Relaxed structures from a DFT study of these cases:
- pseudomorphic Mg on bare cubic TaN(100)
- Mg (P63/mmc)

They can include metastable forms and reference structures, such as a clean host or a free molecule. Learned potentials proposed many of the starting structures, and made any amorphous part.

Whole layers (MgN3Ta3), relaxed in r2SCAN+rVV10 with the first 2 atoms held:
7
Lattice="3.1022 0 0 0 3.1022 0 0 0 26.5" pbc="T T F"
Ta 0 0 2
N 1.551 1.551 2
N 0 0 4.04
Ta 1.551 1.551 4.333
Ta 0 0 6.437
N 1.551 1.551 6.601
Mg 0 0 9.543

Whole layers (MgN3Ta3), relaxed in r2SCAN+rVV10 with the first 2 atoms held:
7
Lattice="3.1022 0 0 0 3.1022 0 0 0 26.5" pbc="T T F"
Ta 0 0 2
N 1.551 1.551 2
N 0 0 4.029
Ta 1.551 1.551 4.36
Ta 0 0 6.434
N 1.551 1.551 6.67
Mg 0 1.551 9.107

Whole layers (MgN3Ta3), relaxed in PBEsol with the first 2 atoms held:
7
Lattice="3.1022 0 0 0 3.1022 0 0 0 26.5" pbc="T T F"
Ta 0 0 2
N 1.551 1.551 2
N 0 0 4.094
Ta 1.551 1.551 4.214
Ta 0 0 6.31
N 1.551 1.551 6.428
Mg 1.551 1.551 8.62

Whole layers (MgN3Ta3), relaxed in rev-vdW-DF2 with the first 2 atoms held:
7
Lattice="3.1022 0 0 0 3.1022 0 0 0 26.5" pbc="T T F"
Ta 0 0 2
N 1.551 1.551 2
N 0 0 4.1
Ta 1.551 1.551 4.27
Ta 0 0 6.364
N 1.551 1.551 6.515
Mg 1.551 1.551 8.726

Whole layers (MgN3Ta3), relaxed in RPBE with the first 2 atoms held:
7
Lattice="3.1022 0 0 0 3.1022 0 0 0 26.5" pbc="T T F"
Ta 0 0 2
N 1.551 1.551 2
N 0 0 4.054
Ta 1.551 1.551 4.511
Ta 0 0 6.651
N 1.551 1.551 6.84
Mg 1.551 1.551 9.095

Whole layers (MgN3Ta3), relaxed in r2SCAN+rVV10 with the first 2 atoms held:
7
Lattice="3.1022 0 0 0 3.1022 0 0 0 26.5" pbc="T T F"
Ta 0 0 2
N 1.551 1.551 2
N 0 0 4.053
Ta 1.551 1.551 4.317
Ta 0 0 6.359
N 1.551 1.551 6.568
Mg 1.551 1.551 8.729

Whole layers (Mg2N3Ta3), relaxed in r2SCAN+rVV10 with the first 2 atoms held:
8
Lattice="3.1022 0 0 0 3.1022 0 0 0 26.5" pbc="T T F"
Ta 0 0 2
N 1.551 1.551 2
N 0 0 4.052
Ta 1.551 1.551 4.324
Ta 0 0 6.37
N 1.551 1.551 6.578
Mg 1.551 1.551 8.751
Mg 0 0 11.028

Whole layers (Mg2N3Ta3), relaxed in r2SCAN+rVV10 with the first 2 atoms held:
8
Lattice="3.1022 0 0 0 3.1022 0 0 0 26.5" pbc="T T F"
Ta 0 0 2
N 1.551 1.551 2
N 0 0 4.047
Ta 1.551 1.551 4.329
Ta 0 0 6.404
N 1.551 1.551 6.609
Mg 0 1.551 9.084
Mg 1.551 0 11.38

Whole layers (Mg2N3Ta3), relaxed in r2SCAN+rVV10 with the first 2 atoms held:
8
Lattice="3.1022 0 0 0 3.1022 0 0 0 26.5" pbc="T T F"
Ta 0 0 2
N 1.551 1.551 2
N 0 0 4.068
Ta 1.551 1.551 4.29
Ta 0 0 6.398
N 1.551 1.551 6.535
Mg 0 0 9.46
Mg 1.551 1.551 11.755

Whole layers (Mg2N3Ta3), relaxed in PBEsol with the first 2 atoms held:
8
Lattice="3.1022 0 0 0 3.1022 0 0 0 26.5" pbc="T T F"
Ta 0 0 2
N 1.551 1.551 2
N 0 0 4.082
Ta 1.551 1.551 4.233
Ta 0 0 6.308
N 1.551 1.551 6.462
Mg 1.551 1.551 8.663
Mg 0 0 10.95

Whole layers (Mg2N3Ta3), relaxed in rev-vdW-DF2 with the first 2 atoms held:
8
Lattice="3.1022 0 0 0 3.1022 0 0 0 26.5" pbc="T T F"
Ta 0 0 2
N 1.551 1.551 2
N 0 0 4.088
Ta 1.551 1.551 4.293
Ta 0 0 6.38
N 1.551 1.551 6.547
Mg 1.551 1.551 8.76
Mg 0 0 11.077

Whole layers (Mg2N3Ta3), relaxed in RPBE with the first 2 atoms held:
8
Lattice="3.1022 0 0 0 3.1022 0 0 0 26.5" pbc="T T F"
Ta 0 0 2
N 1.551 1.551 2
N 0 0 4.079
Ta 1.551 1.551 4.415
Ta 0 0 6.531
N 1.551 1.551 6.719
Mg 1.551 1.551 8.986
Mg 0 0 11.364

Whole layers (Mg3N3Ta3), relaxed in r2SCAN+rVV10 with the first 2 atoms held:
9
Lattice="3.1022 0 0 0 3.1022 0 0 0 26.5" pbc="T T F"
Ta 0 0 2
N 1.551 1.551 2
N 0 0 4.053
Ta 1.551 1.551 4.319
Ta 3.101 3.101 6.364
N 1.55 1.55 6.565
Mg 1.549 1.549 8.736
Mg 3.099 3.099 11.029
Mg 1.551 1.551 13.318

Whole layers (Mg3N3Ta3), relaxed in PBEsol with the first 2 atoms held:
9
Lattice="3.1022 0 0 0 3.1022 0 0 0 26.5" pbc="T T F"
Ta 0 0 2
N 1.551 1.551 2
N 0 0 4.08
Ta 1.551 1.551 4.23
Ta 0 0 6.306
N 1.551 1.551 6.456
Mg 1.551 1.551 8.655
Mg 0 0 10.974
Mg 1.551 1.551 13.273

Whole layers (Mg3N3Ta3), relaxed in rev-vdW-DF2 with the first 2 atoms held:
9
Lattice="3.1022 0 0 0 3.1022 0 0 0 26.5" pbc="T T F"
Ta 0 0 2
N 1.551 1.551 2
N 0 0 4.087
Ta 1.551 1.551 4.289
Ta 0 0 6.375
N 1.551 1.551 6.54
Mg 1.551 1.551 8.749
Mg 0 0 11.083
Mg 1.551 1.551 13.422

Whole layers (Mg3N3Ta3), relaxed in RPBE with the first 2 atoms held:
9
Lattice="3.1022 0 0 0 3.1022 0 0 0 26.5" pbc="T T F"
Ta 0 0 2
N 1.551 1.551 2
N 0 0 4.083
Ta 1.551 1.551 4.396
Ta 0 0 6.508
N 1.551 1.551 6.688
Mg 1.551 1.551 8.953
Mg 0 0 11.361
Mg 1.551 1.551 13.751
